Computed properties of SrPt2AlGe (P4/nmm)

SrPt2AlGe was built from SrPt2SnGe (P4/nmm; itself a constructed crystal) by replacing Sn by Al.

Method
The geometry is from r2SCAN (our DFT code, 500 eV cutoff) under symmetry constraints. Single-point runs followed with the hybrid HSE06 (our DFT code) and the hybrid HSE12s+SOC (our DFT code). Values from PBEsol (our DFT code) follow a separate relaxation.

Computing times, on virtual CPUs of a shared AMD EPYC server
Method | k-points | One run
r2SCAN (our DFT code) | 7×7×3 | 47 s on 1 CPU
r2SCAN (VASP) | 7×7×3 | not given
PBEsol (our DFT code) | 7×7×3 | 19 s on 1 CPU
HLE17 (VASP) | 7×7×3 | not given
r2SCAN+SOC (our DFT code) | 7×7×3 | 92 s on 1 CPU
HSE06 (our DFT code) | 7×7×3 | 70 s on 6 CPUs
HSE12s+SOC (our DFT code) | 7×7×3 | 3.2 min on 16 CPUs
One run is the wall time to compute the 10-atom cell from scratch, at fixed geometry with those k-points, plus any analysis of its bands, orbitals and charges, which differs between methods.

HSE06 tends to make a metal's bands too wide and its moments too large, so a GGA is often nearer to measurement. HSE12s+SOC tends to make a metal's bands too wide and its moments too large, so a GGA is often nearer to measurement. HSE12s is a refit of the screened hybrid HSE06, with more exact exchange of half the range. The density of states is a broadened average over interpolated bands, and can be 20% or more from the value at the Fermi level itself.

Structure
The crystal is tetragonal (P4/nmm). Its primitive cell in POSCAR format:
SrPt2AlGe
1.0
4.313 0 0
0 4.313 0
0 0 10.5735
Ge Sr Al Pt
2 2 2 4
Direct
0.5 0 0.8738
0 0.5 0.1262
0.5 0 0.2453
0 0.5 0.7547
0 0 0.5
0.5 0.5 0.5
0 0 0
0.5 0.5 0
0.5 0 0.6294
0 0.5 0.3706

Properties
Property | Method and value
Formation energy (eV/atom) | r2SCAN gives −0.966, PBEsol gives −0.895
Volume per atom (Å³) | r2SCAN gives 19.67, PBEsol gives 19.30
Bulk modulus (GPa) | PBEsol gives 108
Density of states at E_F (states/eV per atom) | r2SCAN gives 0.56, HSE06 gives 0.48, PBEsol gives 0.62, HSE12s+SOC gives 0.49
Highest phonon at Γ (cm⁻¹) | PBEsol gives 294

It has no band gap in r2SCAN. It has none in HSE06 or HSE12s+SOC either.

Stability
At 0 K, the machine-learned potential PET-OMAD-S finds almost no stiffness against one strain.